Relaxed crystal structures

Ca3SbBO3 (P63/mmc), relaxed in r2SCAN+rVV10:
{"group": "P6_3/mmc", "cell": {"a": 5.116, "c": 12.717}, "sites": [["Ca", "2b", 0, 0, 0.25], ["Ca", "4f", "1/3", "2/3", 0.613], ["Sb", "2a", 0, 0, 0], ["B", "2c", "1/3", "2/3", 0.25], ["O", "6h", 0.4883, 0.9766, 0.25]]}

Sr3(BO3)As (P63/mmc), relaxed in r2SCAN+rVV10:
{"group": "P6_3/mmc", "cell": {"a": 5.265, "c": 12.915}, "sites": [["Sr", "2b", 0, 0, 0.25], ["Sr", "4f", "1/3", "2/3", 0.6032], ["B", "2c", "1/3", "2/3", 0.25], ["As", "2a", 0, 0, 0], ["O", "6h", 0.4846, 0.9692, 0.25]]}

Ba3SbBO3 (P63/mmc), relaxed in r2SCAN+rVV10:
{"group": "P6_3/mmc", "cell": {"a": 5.571, "c": 14.535}, "sites": [["Ba", "2b", 0, 0, 0.25], ["Ba", "4f", "1/3", "2/3", 0.6094], ["Sb", "2a", 0, 0, 0], ["B", "2c", "1/3", "2/3", 0.25], ["O", "6h", 0.4774, 0.9548, 0.25]]}

Sr3SbBO3 (P63/mmc), relaxed in r2SCAN+rVV10:
{"group": "P6_3/mmc", "cell": {"a": 5.326, "c": 13.588}, "sites": [["Sr", "2b", 0, 0, 0.25], ["Sr", "4f", "1/3", "2/3", 0.6108], ["Sb", "2a", 0, 0, 0], ["B", "2c", "1/3", "2/3", 0.25], ["O", "6h", 0.4833, 0.9666, 0.25]]}

Ca3(BO3)As (P63/mmc), relaxed in r2SCAN+rVV10:
{"group": "P6_3/mmc", "cell": {"a": 5.057, "c": 12.054}, "sites": [["Ca", "2b", 0, 0, 0.25], ["Ca", "4f", "1/3", "2/3", 0.6052], ["As", "2a", 0, 0, 0], ["B", "2c", "1/3", "2/3", 0.25], ["O", "6h", 0.4895, 0.979, 0.25]]}
